Relaxed surfaces of ZnSnSb2 (I-42d)

Miller indices refer to the conventional cell with roughly a = 6.3 Å, c = 12.6 Å. A slab's termination, or an adsorbate's site, needn't be the most stable one. Unless it was free, the lattice is the bulk crystal's, which may come from another functional.

A (101) slab (24 Sb, 12 Sn and 12 Zn atoms), relaxed in r2SCAN with the first 26 atoms held:
48
Lattice="6.3116 0 0 0 14.1553 0 0 0 31.2283" pbc="T T F"
Sn 0 1.428 11.377
Sn 3.156 8.506 11.377
Sb 1.578 6.312 12.229
Sb 4.734 13.39 12.229
Zn 3.156 4.263 12.789
Zn 0 11.341 12.789
Sb 1.741 2.142 13.496
Sb 4.897 9.22 13.496
Zn 3.156 0.021 14.202
Zn 0 7.099 14.202
Sb 4.734 5.05 14.762
Sb 1.578 12.128 14.762
Sn 0 2.856 15.614
Sn 3.156 9.934 15.614
Sb 4.571 0.735 16.32
Sb 1.415 7.813 16.32
Sn 3.156 5.692 17.027
Sn 0 12.769 17.027
Sb 1.578 3.498 17.878
Sb 4.734 10.575 17.878
Zn 3.156 1.449 18.439
Zn 0 8.527 18.439
Sb 4.897 6.406 19.145
Sb 1.741 13.483 19.145
Zn 0 4.284 19.851
Zn 3.156 11.362 19.851
Sb 4.452 11.943 7.5
Sb 2.183 5.729 7.824
Zn 6.22 13.636 8.091
Zn 2.874 3.457 8.878
Zn 5.702 10.075 8.851
Sb 4.43 7.598 8.984
Sb 1.707 0.981 9.114
Sn 0.16 5.774 9.868
Sn 3.165 12.74 9.917
Sb 1.336 10.584 10.607
Sb 4.732 3.634 10.678
Sb 1.619 9.325 20.444
Sb 4.582 2.331 20.502
Sn 6.248 0.106 21.241
Sn 3.278 7.161 21.31
Sb 4.809 11.841 21.863
Sb 1.224 5.282 21.962
Sn 3.138 3.113 23.024
Sn 0.419 9.794 23.029
Zn 3.088 13.317 23.027
Sb 5.482 7.046 23.238
Sb 1.321 0.885 23.608

A (101) slab (12 Sb, 6 Sn and 6 Zn atoms), relaxed in r2SCAN with the first 12 atoms held:
24
Lattice="6.3116 0 0 -3.1558 7.0776 0 0 0 30.5222" pbc="T T F"
Sb 1.578 6.312 11.523
Zn 3.156 4.263 12.083
Sb 1.741 2.142 12.789
Zn 3.156 0.021 13.496
Sb -1.578 5.05 14.056
Sn 0 2.856 14.908
Sb 4.571 0.735 15.614
Sn 3.156 5.692 16.32
Sb 1.578 3.498 17.172
Zn 3.156 1.449 17.733
Sb -1.415 6.406 18.439
Zn 0 4.284 19.145
Sb 2.165 5.546 7.195
Zn 2.686 3.173 8.209
Sb 1.35 0.614 8.26
Sn 0.112 5.728 9.167
Sb 4.656 3.541 9.955
Sn 0.032 1.377 10.658
Sb 4.64 2.296 19.755
Sn 0.007 0.157 20.535
Sb 1.634 4.889 21.142
Sn 3.446 2.939 22.354
Zn -0.095 6.255 22.401
Sb 1.342 0.945 22.926

A (112) slab (12 Sb, 6 Sn and 6 Zn atoms), relaxed in r2SCAN with the first 8 atoms held:
24
Lattice="7.7493 0 0 0 8.9259 0 0 0 22.5833" pbc="T T F"
Sb 2.646 4.348 10.789
Sb 6.521 6.81 10.789
Sb 2.514 0.115 10.977
Sb 6.388 2.116 10.977
Zn 0 0 11.795
Zn 3.875 2.231 11.795
Sn 0 4.463 11.795
Sn 3.875 6.694 11.795
Sb 1.341 2.243 6.924
Sb 5.216 8.915 6.924
Sb 5.125 4.623 7.747
Sb 1.25 6.534 7.747
Sn 2.65 0.026 8.128
Sn 6.524 2.206 8.128
Zn 2.562 4.262 8.079
Zn 6.436 6.896 8.079
Sb 7.6 0.06 14.434
Sb 3.726 2.172 14.434
Sb 7.658 4.476 14.629
Sb 3.784 6.682 14.629
Zn 5.038 4.386 14.785
Zn 1.163 6.772 14.785
Sn 5.098 0.047 15.836
Sn 1.223 2.184 15.836

A (110) slab (12 Sb, 6 Sn and 6 Zn atoms), relaxed in r2SCAN:
24
Lattice="7.7493 0 0 -2.6087 7.297 0 0 0 25.6677" pbc="T T F"
Sb 2.412 6.369 6.941
Sb -0.025 2.837 7.063
Sn 7.408 0.131 7.772
Zn 2.287 3.916 7.82
Zn 1.476 7.203 9.306
Sb 3.866 2.565 9.412
Sn -1.254 3.621 9.492
Sb -1.088 6.451 9.607
Sb 2.706 6.396 11.535
Zn -2.542 7.259 11.722
Sb -0.014 2.597 11.84
Sn 2.654 3.567 11.776
Sb -1.318 6.246 13.828
Zn -1.238 3.611 13.946
Sn 1.35 7.216 13.892
Sb 4.01 2.748 14.133
Sb 0.217 2.803 16.061
Sn -2.558 7.27 16.176
Sb 2.562 6.213 16.255
Zn 2.78 3.554 16.362
Zn 3.592 0.268 17.848
Sn 6.104 3.78 17.896
Sb -1.33 6.485 18.604
Sb 3.716 2.721 18.726

A (211) slab (16 Sb, 8 Sn and 8 Zn atoms), relaxed in r2SCAN with the first 12 atoms held:
32
Lattice="7.7493 0 0 0.0385 11.8204 0 0 0 25.0982" pbc="T T F"
Zn 6.483 5.914 10.584
Sb 3.97 6.715 10.786
Zn 5.179 1.693 11.273
Sb 2.665 2.407 11.688
Sn 3.913 9.293 11.961
Sb 1.267 10.181 12.448
Sn 2.609 5.072 12.65
Sb 7.712 6.047 12.923
Zn 1.304 0.851 13.339
Sb 6.54 1.652 13.541
Zn 0.038 8.45 14.028
Sb 5.274 9.164 14.443
Sb 2.616 4.322 7.288
Sn 5.468 4.584 7.294
Sb 1.056 0.055 7.841
Sb 7.522 7.408 8.632
Zn 3.395 11.279 8.656
Zn 2.111 6.349 8.89
Sn 1.345 2.617 9.176
Sb 6.402 3.388 9.686
Sn 0.167 9.95 9.795
Sb 5.321 11.076 10.284
Sn 6.484 4.178 14.795
Sb 3.778 5.186 15.252
Sn 5.344 0.016 15.427
Sb 2.728 1.004 15.615
Zn 3.346 7.824 15.611
Zn 2.103 3.44 16.311
Sb 1.005 8.282 16.603
Sn 1.117 11.011 16.853
Sb 7.501 3.562 17.417
Sb 6.719 0.795 17.849

A (213) slab (20 Sb, 10 Sn and 10 Zn atoms), relaxed in r2SCAN with the first 14 atoms held:
40
Lattice="7.7493 0 0 2.5703 13.8771 0 0 0 25.6599" pbc="T T F"
Sn 5.179 7.653 10.893
Sb 7.693 12.285 11.307
Sn 9.054 9.806 11.48
Sb 1.248 0.338 11.834
Zn 5.179 11.959 12.066
Sb 5.255 2.541 12.239
Zn 6.483 0.234 12.653
Sb 1.38 4.916 12.886
Sn 2.609 2.387 13.24
Sb 5.122 7.02 13.654
Sn 6.483 4.54 13.826
Sb 8.997 8.95 14.18
Zn 2.609 6.693 14.413
Sb 5.255 11.153 14.585
Sb 6.39 11.307 6.743
Sb 2.566 13.329 7.392
Sb 3.948 1.698 8.117
Zn 7.195 9.436 8.187
Zn 4.196 11.434 8.182
Sn 7.735 13.047 8.556
Sn 1.348 1.232 9.132
Sb 3.966 5.839 9.14
Sb 7.657 3.635 9.519
Zn 5.016 3.495 9.732
Sb 7.872 7.729 9.967
Zn 1.657 5.432 10.224
Sb 3.95 10.21 10.512
Zn 6.467 8.873 14.881
Sb 8.96 13.464 15.232
Sn 2.583 10.994 15.587
Sb 2.693 1.559 15.973
Zn 7.833 1.547 16.164
Sb 6.605 3.83 16.576
Sn 6.473 12.856 16.633
Zn 4.012 3.67 16.763
Sb 2.695 5.898 16.956
Sb 7.042 8.299 17.411
Sn 3.982 8.126 18.164
Sb 9.47 9.94 18.181
Sn 7.926 5.711 18.409

A (213) slab (20 Sb, 10 Sn and 10 Zn atoms), relaxed in r2SCAN with the first 14 atoms held:
40
Lattice="7.7493 0 0 2.5703 13.8771 0 0 0 25.6599" pbc="T T F"
Sn 5.179 7.653 10.893
Sb 7.693 12.285 11.307
Sn 9.054 9.806 11.48
Sb 1.248 0.338 11.834
Zn 5.179 11.959 12.066
Sb 5.255 2.541 12.239
Zn 6.483 0.234 12.653
Sb 1.38 4.916 12.886
Sn 2.609 2.387 13.24
Sb 5.122 7.02 13.654
Sn 6.483 4.54 13.826
Sb 8.997 8.95 14.18
Zn 2.609 6.693 14.413
Sb 5.255 11.153 14.585
Sb 6.412 11.346 6.742
Sb 2.589 13.351 7.397
Sb 3.969 1.731 8.142
Zn 7.203 9.46 8.177
Zn 4.222 11.452 8.192
Sn 7.755 13.076 8.567
Sn 1.363 1.252 9.144
Sb 3.969 5.863 9.106
Sb 7.676 3.661 9.514
Zn 5.039 3.547 9.751
Sb 7.868 7.742 9.951
Zn 1.667 5.47 10.217
Sb 3.952 10.209 10.509
Zn 6.474 8.845 14.991
Sb 8.946 13.487 15.233
Sn 2.571 11.014 15.573
Sb 2.691 1.581 15.98
Zn 7.83 1.564 16.168
Sb 6.632 3.864 16.581
Sn 6.462 12.87 16.628
Zn 4.048 3.682 16.747
Sb 2.657 5.863 16.959
Sb 7.035 8.398 17.559
Sn 3.97 8.251 17.789
Sb 9.486 9.997 18.189
Sn 7.927 5.737 18.442

A (001) slab (16 Sb, 8 Sn and 8 Zn atoms), relaxed in r2SCAN:
32
Lattice="6.3116 0 0 0 12.6232 0 0 0 26.9503" pbc="T T F"
Sb 4.186 2.122 7.05
Sb 2.125 4.19 7.05
Sn 0 9.467 8.445
Sn 0 3.156 8.694
Zn 3.563 0.514 8.983
Zn 2.748 5.798 8.983
Sb 1.661 7.895 10.185
Sb 4.65 11.039 10.185
Sb 1.621 1.541 10.393
Sb 4.69 4.771 10.393
Zn 3.156 9.467 11.758
Zn 3.156 3.156 11.863
Sn 0.024 6.395 11.969
Sn 6.287 12.54 11.969
Sb 4.734 1.726 13.475
Sb 1.578 4.585 13.475
Sb 4.734 8.179 13.475
Sb 1.578 10.756 13.475
Sn 3.132 6.395 14.981
Sn 3.18 12.54 14.981
Zn 0 3.156 15.088
Zn 0 9.467 15.193
Sb 1.534 1.541 16.557
Sb 4.777 4.771 16.557
Sb 1.494 7.895 16.765
Sb 4.817 11.039 16.765
Zn 5.904 0.514 17.967
Zn 0.407 5.798 17.967
Sn 3.156 3.156 18.257
Sn 3.156 9.467 18.506
Sb 5.281 2.122 19.9
Sb 1.031 4.19 19.9

A (116) slab (24 Sb, 12 Sn and 12 Zn atoms), relaxed in r2SCAN with the first 16 atoms held:
48
Lattice="8.9259 0 0 0 14.812 0 0 0 24.3506" pbc="T T F"
Zn 0 6.744 10.958
Sn 4.463 6.744 10.958
Zn 2.231 14.15 10.958
Sn 6.694 14.15 10.958
Sb 6.579 2.136 11.386
Sb 4.578 9.542 11.386
Sb 2.347 1.928 11.484
Sb 8.811 9.334 11.484
Sn 0 2.71 12.866
Zn 4.463 2.71 12.866
Sn 2.231 10.116 12.866
Zn 6.694 10.116 12.866
Sb 0.115 5.508 13.294
Sb 2.116 12.914 13.294
Sb 4.348 5.3 13.393
Sb 6.81 12.706 13.393
Sb 8.848 2.973 7.308
Sb 2.309 10.379 7.308
Sb 4.525 2.998 7.426
Sb 6.632 10.404 7.426
Sn 5.555 0.463 7.708
Sn 5.603 7.869 7.708
Zn 8.291 0.555 7.873
Zn 2.867 7.961 7.873
Zn 6.781 3.348 8.938
Zn 4.377 10.754 8.938
Sn 2.17 3.264 8.96
Sn 0.061 10.67 8.96
Sb 6.807 5.997 9.533
Sb 2.109 6.084 9.52
Sb 4.35 13.403 9.533
Sb 0.123 13.49 9.52
Zn 2.172 5.818 14.844
Zn 0.059 13.224 14.844
Sn 6.748 6.034 14.86
Sn 4.409 13.44 14.86
Sb 8.784 1.071 15.244
Sb 2.373 8.477 15.244
Sb 4.588 1.524 15.282
Sb 6.569 8.93 15.282
Sn 2.087 2.441 16.225
Zn 6.859 2.548 16.224
Sn 0.145 9.847 16.225
Zn 4.298 9.954 16.224
Sb 1.401 4.895 17.287
Sb 0.83 12.301 17.287
Sb 7.441 4.809 17.362
Sb 3.717 12.215 17.362

A (102) slab (20 Sb, 10 Sn and 10 Zn atoms), relaxed in r2SCAN:
40
Lattice="6.3116 0 0 0 17.8852 0 0 0 23.4533" pbc="T T F"
Sb 1.562 8.928 6.915
Sb 1.506 4.491 7.014
Sb 1.451 13.305 6.98
Sb 1.428 17.844 7.105
Zn 2.755 6.744 7.685
Zn 2.758 11.126 7.696
Sn 2.817 15.503 7.831
Sn 2.888 2.206 7.856
Sn 0.164 8.969 9.329
Sb 4.888 11.324 9.255
Zn 0.258 13.4 9.39
Sn 0.09 4.512 9.489
Sb 4.683 6.758 9.463
Sb 5.035 15.601 9.545
Zn 0.159 17.827 9.51
Sb 4.923 2.093 9.729
Sn 3.324 11.21 11.622
Sb 1.673 0.067 11.687
Sb 1.848 4.48 11.727
Zn 3.217 6.751 11.657
Sb 1.542 13.422 11.727
Zn 3.217 2.208 11.796
Sb 1.673 8.892 11.766
Sn 3.324 15.635 11.831
Sb 4.923 6.866 13.724
Zn 0.159 9.018 13.944
Sb 5.035 11.243 13.909
Sb 4.683 2.201 13.991
Sn 0.09 4.447 13.965
Zn 0.258 13.444 14.063
Sn 0.164 17.876 14.124
Sb 4.888 15.52 14.198
Sn 2.888 6.753 15.597
Sn 2.817 11.341 15.623
Zn 2.755 2.215 15.768
Zn 2.758 15.719 15.757
Sb 1.428 9 16.348
Sb 1.506 4.468 16.439
Sb 1.562 0.031 16.538
Sb 1.451 13.54 16.474

A (111) slab (20 Sb, 10 Sn and 10 Zn atoms), relaxed in r2SCAN with the first 16 atoms held:
40
Lattice="8.9259 0 0 -4.463 13.4333 0 0 0 24.3861" pbc="T T F"
Sb 0.115 0.791 10.297
Sb 4.348 0.714 10.514
Zn 2.231 2.246 10.932
Sn 6.694 2.246 10.932
Sb 2.116 10.495 11.349
Sb -2.116 10.419 11.567
Zn 0 11.951 11.984
Sn 4.463 11.951 11.984
Sb 4.578 6.766 12.402
Sb -0.115 6.689 12.619
Zn -2.231 8.222 13.037
Sn 2.231 8.222 13.037
Sb 2.116 3.037 13.454
Sb 6.81 2.96 13.671
Zn 0 4.493 14.089
Sn 4.463 4.493 14.089
Sb 2.346 11.725 6.956
Sb -2.302 11.802 7.013
Sb 0.048 8.098 8.013
Sn 0.098 12.766 8.098
Zn 4.428 12.727 8.156
Zn 2.018 9.727 8.73
Sn -2.206 9.611 8.819
Sb 4.241 8.277 8.877
Sb 6.676 4.391 9.059
Sb 2.386 4.523 9.762
Zn 4.644 5.88 9.86
Sn -0.034 5.983 9.891
Zn 6.622 0.529 14.599
Sb -0.013 12.561 14.565
Sb 4.465 12.716 14.743
Sn 2.333 0.894 15.349
Sb -2.138 9.054 15.576
Zn 4.485 10.237 15.614
Sb 2.255 8.929 15.774
Sn -2.099 6.439 16.549
Zn 2.222 6.412 16.515
Sn 0.06 10.596 16.69
Sb 0.131 4.854 16.778
Sb 4.431 4.97 16.867

A (114) slab (16 Sb, 8 Sn and 8 Zn atoms), relaxed in r2SCAN with the first 12 atoms held:
32
Lattice="8.9259 0 0 4.463 10.9456 0 0 0 24.679" pbc="T T F"
Sb 4.578 10.164 11.015
Sn 4.463 7.333 11.081
Zn 8.926 7.333 11.081
Sb 8.811 9.976 11.148
Sb 6.579 2.871 12.306
Zn 2.231 0.041 12.373
Sn 6.694 0.041 12.373
Sb 2.347 2.683 12.44
Sb 9.041 6.524 13.598
Zn 4.463 3.694 13.664
Sn 8.926 3.694 13.664
Sb 4.348 6.336 13.731
Sb 11.112 8.449 7.497
Sb 6.83 8.48 7.568
Sb 4.531 2.214 8.034
Zn 4.505 9.589 8.105
Sn 8.968 10.263 8.393
Sb 8.85 1.24 8.888
Sn 2.205 3.118 9.577
Sb 6.803 6.506 9.638
Sb 11.026 6.512 9.636
Zn 6.564 2.456 9.669
Zn 11.173 7.554 14.7
Sb 6.764 10.065 14.944
Sb 11.16 10.159 15.128
Sn 6.717 7.085 15.223
Zn 9.023 0.312 15.675
Sb 4.431 3.048 16.259
Zn 6.663 4.478 16.341
Sb 8.909 2.957 16.401
Sn 2.241 4.844 16.464
Sn 4.407 0.098 16.746
